Relaxed crystal structures

HfMo7 (Im-3m), relaxed in r2SCAN:
{"group": "Im-3m", "cell": {"a": 6.366}, "sites": [["Hf", "2a", 0, 0, 0], ["Mo", "6b", 0, 0.5, 0.5], ["Mo", "8c", 0.25, 0.25, 0.25]]}

HfW7 (Im-3m), relaxed in r2SCAN:
{"group": "Im-3m", "cell": {"a": 6.391}, "sites": [["Hf", "2a", 0, 0, 0], ["W", "6b", 0, 0.5, 0.5], ["W", "8c", 0.25, 0.25, 0.25]]}

HfW7 (C2/m), relaxed in r2SCAN:
{"group": "C2/m", "cell": {"a": 5.546, "b": 9.037, "c": 5.305, "beta": 100.11}, "sites": [["Hf", "2a", 0, 0, 0], ["W", "2b", 0, 0.5, 0], ["W", "4i", 0.2505, 0, 0.5061], ["W", "8j", 0.8724, 0.2543, 0.2518]]}

HfW7 (Im-3m), relaxed in PBEsol:
{"group": "Im-3m", "cell": {"a": 6.36}, "sites": [["Hf", "2a", 0, 0, 0], ["W", "6b", 0, 0.5, 0.5], ["W", "8c", 0.25, 0.25, 0.25]]}

HfTaTc2 (Fm-3m), relaxed in r2SCAN:
{"group": "Fm-3m", "cell": {"a": 6.413}, "sites": [["Hf", "4a", 0, 0, 0], ["Ta", "4b", 0.5, 0.5, 0.5], ["Tc", "8c", 0.25, 0.25, 0.25]]}

HfMo7 (C2/m), relaxed in r2SCAN:
{"group": "C2/m", "cell": {"a": 5.52, "b": 9.007, "c": 5.279, "beta": 100.03}, "sites": [["Hf", "2a", 0, 0, 0], ["Mo", "2b", 0, 0.5, 0], ["Mo", "4i", 0.2496, 0, 0.5066], ["Mo", "8j", 0.8723, 0.2548, 0.2521]]}

HfMo7 (C2/m), relaxed in r2SCAN:
{"group": "C2/m", "cell": {"a": 5.524, "b": 8.999, "c": 5.513, "beta": 109.51}, "sites": [["Hf", "2a", 0, 0, 0], ["Mo", "2b", 0, 0.5, 0], ["Mo", "2c", 0, 0, 0.5], ["Mo", "2d", 0, 0.5, 0.5], ["Mo", "8j", 0.2537, 0.2544, 0.252]]}

CoHfN2 (P3m1), relaxed in r2SCAN:
{"group": "P3m1", "cell": {"a": 3.229, "c": 5.142}, "sites": [["Hf", "1a", 0, 0, 0], ["Co", "1c", "2/3", "1/3", 0.4331], ["N", "1b", "1/3", "2/3", 0.2605], ["N", "1c", "2/3", "1/3", 0.8033]]}
